Relaxed structures: In0.25Ga0.75As/In0.5Al0.5P on In0.25Ga0.75As(001)

Each layer is strained to the substrate's lattice, and an alloy is one quasirandom cell.

Bulk In0.5Al0.5P, strained in its (001) plane (In0.5Al0.5P), relaxed in r2SCAN+rVV10:
{"group": "C2", "cell": {"a": 11.52, "b": 11.52, "c": 11.127, "beta": 90.0}, "sites": [["Al", "4c", 0.1211, 0.6249, 0.8702], ["Al", "4c", 0.1212, 0.625, 0.3799], ["Al", "4c", 0.1249, 0.8711, 0.621], ["Al", "4c", 0.125, 0.379, 0.6194], ["In", "4c", 0.1249, 0.3794, 0.1299], ["In", "4c", 0.1249, 0.8705, 0.1301], ["In", "4c", 0.1295, 0.125, 0.38], ["In", "4c", 0.1296, 0.125, 0.87], ["P", "2a", 0, 0.2498, 0], ["P", "2a", 0, 0.7359, 0], ["P", "2b", 0, 0.2632, 0.5], ["P", "2b", 0, 0.7498, 0.5], ["P", "4c", 0.0067, 0.9935, 0.7393], ["P", "4c", 0.0069, 0.5071, 0.7394], ["P", "4c", 0.2363, 0.7505, 0.7496], ["P", "4c", 0.243, 0.493, 0.4899], ["P", "4c", 0.2434, 0.5065, 0.9896], ["P", "4c", 0.25, 0.7501, 0.271]]}

A superlattice of the two layers (12 Al, 24 As, 17 Ga, 19 In and 24 P atoms), relaxed in r2SCAN:
96
Lattice="8.1459 0 0 0 8.1459 0 0 0 33.9794" pbc="T T T"
Ga 4.127 4.083 0.734
Ga 8.086 4.086 0.688
Ga 4.14 8.132 0.712
In 8.088 8.129 0.684
As 2.022 4.094 1.992
As 2.13 8.126 2.061
As 6.117 4.064 2.206
As 6.027 0.007 2.277
In 2.045 2.056 3.598
In 2.046 6.09 3.637
Ga 6.096 6.093 3.619
Ga 6.095 2.051 3.66
As 4.149 2.044 5.141
As 8.066 2.034 5.123
As 4.18 6.097 5.118
As 8.036 6.11 5.099
Ga 4.118 4.085 6.5
Ga 8.094 4.087 6.498
Ga 4.12 8.128 6.504
Ga 8.096 8.129 6.5
As 2.045 4.159 7.809
As 2.034 8.055 7.828
As 6.094 4.071 7.937
As 6.111 0.002 7.956
In 2.054 2.045 9.327
Ga 6.096 2.049 9.331
Ga 2.053 6.094 9.308
Ga 6.1 6.097 9.325
As 8.139 6.026 10.681
As 4.089 6.117 10.747
As 4.183 2.024 10.834
As 8.04 2.125 10.769
Ga 4.117 4.089 12.162
Ga 8.089 4.096 12.191
Ga 4.133 8.127 12.208
In 8.096 8.126 12.219
As 2.046 4.064 13.463
As 2.143 0.014 13.589
As 6.081 4.097 13.66
As 6.015 8.13 13.785
In 2.079 2.08 15.143
Ga 6.067 2.074 15.111
In 2.077 6.072 15.099
Ga 6.064 6.078 15.138
As 8.057 6.015 16.536
As 8.034 2.132 16.561
As 4.189 2.053 16.686
As 4.158 6.096 16.663
Al 8.091 4.089 18.021
Al 4.124 8.133 18.041
In 8.092 8.133 18.045
Al 4.119 4.088 18.053
P 2.028 4.071 19.227
P 2.148 0.006 19.341
P 6.111 4.168 19.383
P 5.989 8.055 19.497
In 2.075 2.075 20.808
In 6.075 2.073 20.849
In 2.074 6.075 20.798
Al 6.078 6.078 20.815
P 8.042 6.108 22.135
P 0.013 2.035 22.266
P 4.184 5.991 22.251
P 4.063 2.144 22.383
Al 4.102 4.107 23.702
In 8.11 4.112 23.702
In 4.105 8.104 23.701
In 8.11 8.104 23.7
P 2.144 4.191 25.039
P 5.993 4.076 25.151
P 2.033 8.038 25.152
P 6.109 0 25.263
In 2.073 2.073 26.474
Al 6.077 2.068 26.483
Al 2.068 6.08 26.463
Al 6.077 6.081 26.473
P 0.002 5.99 27.688
P 8.039 2.148 27.808
P 4.071 6.115 27.801
P 4.186 2.03 27.92
Al 4.097 4.108 29.121
Al 8.117 4.109 29.137
In 8.116 8.105 29.125
Al 4.101 8.109 29.161
P 2.05 4.079 30.349
P 6.089 4.199 30.44
P 2.131 8.144 30.473
P 6.012 8.027 30.567
In 2.081 2.08 31.918
In 6.075 2.079 31.864
In 2.079 6.069 31.931
Al 6.078 6.07 31.914
P 8.125 2.141 33.326
P 8.032 6.003 33.256
P 4.198 6.088 33.382
P 4.108 2.05 33.451
